Relaxed structures: Fm-3m LaBi(100) on I41/a CaWO4(001)

5 cells of LaBi(100) on 4 of CaWO4(001), with [031] along [100]; the film is strained by −0.4% and −0.4% in the plane and +0.3% along its normal. The learned potential PET-MAD placed the film on the substrate, for up to three pairs of terminations. DFT then relaxed up to 6 Å on each side of the interface, with the rest of the substrate held and the rest of the film rigid, and the same atoms of each slab alone.

The interface (20 Bi, 28 Ca, 20 La, 112 O and 28 W atoms), relaxed in r2SCAN+rVV10:
208
Lattice="10.4434 0 0 0 10.4434 0 0 0 44.8" pbc="T T F"
O 4.329 1.166 6.784
O 9.551 1.166 6.784
O 0.888 4.069 6.784
O 6.109 4.069 6.784
O 4.329 6.388 6.784
O 9.551 6.388 6.784
O 0.888 9.291 6.784
O 6.109 9.291 6.784
W 5.217 0.004 7.769
W 10.439 0.004 7.769
Ca 2.607 2.612 7.793
Ca 7.828 2.612 7.793
W 5.217 5.226 7.769
W 10.439 5.226 7.769
Ca 2.607 7.833 7.793
Ca 7.828 7.833 7.793
O 1.287 0.911 8.671
O 6.509 0.911 8.671
O 3.929 4.314 8.668
O 9.15 4.314 8.668
O 1.287 6.133 8.671
O 6.509 6.133 8.671
O 3.929 9.536 8.668
O 9.15 9.536 8.668
O 3.968 1.751 9.582
O 9.19 1.751 9.582
O 1.252 3.473 9.585
O 6.474 3.473 9.585
O 3.968 6.973 9.582
O 9.19 6.973 9.582
O 1.252 8.695 9.585
O 6.474 8.695 9.585
Ca 2.609 0.001 10.523
Ca 7.831 0.001 10.523
W -0.001 2.611 10.531
W 5.221 2.611 10.531
Ca 2.609 5.222 10.523
Ca 7.831 5.222 10.523
W -0.001 7.832 10.531
W 5.221 7.832 10.531
O 0.816 1.363 11.51
O 6.038 1.363 11.51
O 4.404 3.86 11.51
O 9.626 3.86 11.51
O 0.816 6.584 11.51
O 6.038 6.584 11.51
O 4.404 9.082 11.51
O 9.626 9.082 11.51
O 3.429 1.351 12.396
O 8.651 1.351 12.396
O 1.793 3.87 12.396
O 7.014 3.87 12.396
O 3.429 6.573 12.396
O 8.651 6.573 12.396
O 1.793 9.092 12.396
O 7.014 9.092 12.396
Ca 0 0 13.373
Ca 5.222 0 13.373
W 2.611 2.611 13.373
W 7.832 2.611 13.373
Ca 0 5.222 13.373
Ca 5.222 5.222 13.373
W 2.611 7.832 13.373
W 7.832 7.832 13.373
O 1.351 1.793 14.351
O 6.573 1.793 14.351
O 3.87 3.429 14.351
O 9.092 3.429 14.351
O 1.351 7.014 14.351
O 6.573 7.014 14.351
O 3.87 8.651 14.351
O 9.092 8.651 14.351
O 3.87 0.818 15.21
O 9.092 0.818 15.21
O 1.351 4.404 15.21
O 6.573 4.404 15.21
O 3.87 6.04 15.21
O 9.092 6.04 15.21
O 1.351 9.625 15.21
O 6.573 9.625 15.21
W 2.611 0 16.188
W 7.832 0 16.188
Ca 0 2.611 16.188
Ca 5.222 2.611 16.188
W 2.611 5.222 16.188
W 7.832 5.222 16.188
Ca 0 7.832 16.188
Ca 5.222 7.832 16.188
O 1.793 1.26 17.166
O 7.014 1.26 17.166
O 3.429 3.962 17.166
O 8.651 3.962 17.166
O 1.793 6.481 17.166
O 7.014 6.481 17.166
O 3.429 9.184 17.166
O 8.651 9.184 17.166
O 4.404 1.26 18.025
O 9.625 1.26 18.025
O 0.818 3.962 18.025
O 6.04 3.962 18.025
O 4.404 6.481 18.025
O 9.625 6.481 18.025
O 0.818 9.184 18.025
O 6.04 9.184 18.025
W 0 0 19.002
W 5.222 0 19.002
Ca 2.611 2.611 19.002
Ca 7.832 2.611 19.002
W 0 5.222 19.002
W 5.222 5.222 19.002
Ca 2.611 7.832 19.002
Ca 7.832 7.832 19.002
O 1.26 0.818 19.98
O 6.481 0.818 19.98
O 3.962 4.404 19.98
O 9.184 4.404 19.98
O 1.26 6.04 19.98
O 6.481 6.04 19.98
O 3.962 9.625 19.98
O 9.184 9.625 19.98
O 9.276 1.768 20.787
O 1.169 3.452 20.788
O 4.037 1.783 20.921
O 6.407 3.437 20.922
O 3.909 7.048 20.877
O 9.135 7.015 20.855
O 1.309 8.65 20.855
O 6.535 8.616 20.877
W 0.001 2.609 21.838
Ca 2.567 5.293 21.785
W 0.001 7.832 21.774
W 5.223 7.832 21.813
Ca 7.877 10.371 21.785
Ca 7.783 5.276 21.892
Ca 2.662 10.387 21.892
W 5.223 2.61 21.956
O 1.03 1.42 22.762
O 6.218 1.351 22.824
O 9.416 3.8 22.761
O 4.227 3.869 22.824
O 5.941 6.531 22.788
O 0.761 6.572 22.763
O 4.505 9.132 22.789
O 9.684 9.091 22.764
O 8.921 1.268 23.37
O 1.526 3.952 23.372
O 3.634 1.426 23.677
O 6.812 3.793 23.679
O 8.559 6.496 23.961
O 3.425 6.688 24.031
O 7.022 8.974 24.034
O 1.888 9.166 23.962
W 7.936 2.483 24.307
W 2.512 2.735 24.306
Ca 5.34 0.037 24.602
Ca 5.107 5.183 24.602
Ca 10.375 5.257 24.582
Ca 0.071 10.405 24.582
W 7.811 7.744 25.052
W 2.637 7.917 25.051
O 1.343 2.027 25.402
O 9.106 3.192 25.401
O 7.119 1.416 25.473
O 3.331 3.8 25.473
O 1.096 7.109 25.59
O 9.352 8.551 25.59
O 6.553 6.528 25.735
O 3.896 9.13 25.735
La 0.004 7.828 27.74
La 8.3 1.716 27.788
La 2.151 3.495 27.787
Bi 5.225 2.605 27.929
Bi 3.217 6.657 27.893
Bi 7.234 8.998 27.895
Bi 0.926 0.427 27.969
Bi 9.525 4.785 27.97
La 6.413 5.828 28.033
La 4.038 9.827 28.034
La 1.021 0.504 31.241
Bi 8.354 1.576 31.194
La 5.227 2.605 31.231
Bi 2.099 3.634 31.194
La 9.433 4.706 31.241
La 3.12 6.77 31.222
Bi 0.005 7.826 31.24
La 7.334 8.882 31.224
Bi 6.277 5.751 31.303
Bi 4.176 9.902 31.303
Bi 1.048 0.515 34.533
Bi 5.225 2.603 34.533
Bi 9.403 4.692 34.533
Bi 3.137 6.781 34.533
Bi 7.314 8.869 34.533
La 8.361 1.562 34.586
La 2.095 3.65 34.586
La 6.272 5.739 34.586
La 0.006 7.828 34.586
La 4.183 9.916 34.586
La 1.048 0.52 37.743
La 5.225 2.609 37.743
La 9.403 4.697 37.743
La 3.137 6.786 37.743
La 7.314 8.875 37.743
Bi 8.361 1.562 37.881
Bi 2.095 3.651 37.881
Bi 6.272 5.74 37.881
Bi 0.006 7.828 37.881
Bi 4.184 9.917 37.881

The strained slab of Fm-3m LaBi(100) alone (20 Bi and 20 La atoms), relaxed in r2SCAN+rVV10:
40
Lattice="10.4434 0 0 0 10.4434 0 0 0 23.04" pbc="T T F"
Bi 1.058 0.515 6.5
Bi 5.236 2.604 6.5
Bi 9.413 4.692 6.5
Bi 3.147 6.781 6.5
Bi 7.324 8.87 6.5
La 8.369 1.559 6.658
La 2.103 3.648 6.658
La 6.28 5.737 6.658
La 0.014 7.825 6.658
La 4.191 9.914 6.658
La 1.06 0.514 9.858
Bi 8.37 1.559 9.898
La 5.237 2.603 9.858
Bi 2.104 3.647 9.898
La 9.415 4.691 9.858
Bi 6.282 5.736 9.898
La 3.148 6.78 9.858
Bi 0.016 7.825 9.898
La 7.326 8.869 9.858
Bi 4.193 9.913 9.898
Bi 1.063 0.51 13.161
La 8.376 1.557 13.214
Bi 5.24 2.599 13.161
La 2.11 3.646 13.214
Bi 9.418 4.688 13.161
La 6.287 5.734 13.214
Bi 3.152 6.776 13.161
La 0.021 7.823 13.214
Bi 7.329 8.865 13.161
La 4.198 9.912 13.214
La 1.063 0.516 16.371
La 5.24 2.604 16.371
La 9.418 4.693 16.371
La 3.152 6.782 16.371
La 7.329 8.87 16.371
Bi 8.376 1.558 16.509
Bi 2.11 3.646 16.509
Bi 6.287 5.735 16.509
Bi 0.021 7.824 16.509
Bi 4.199 9.912 16.509
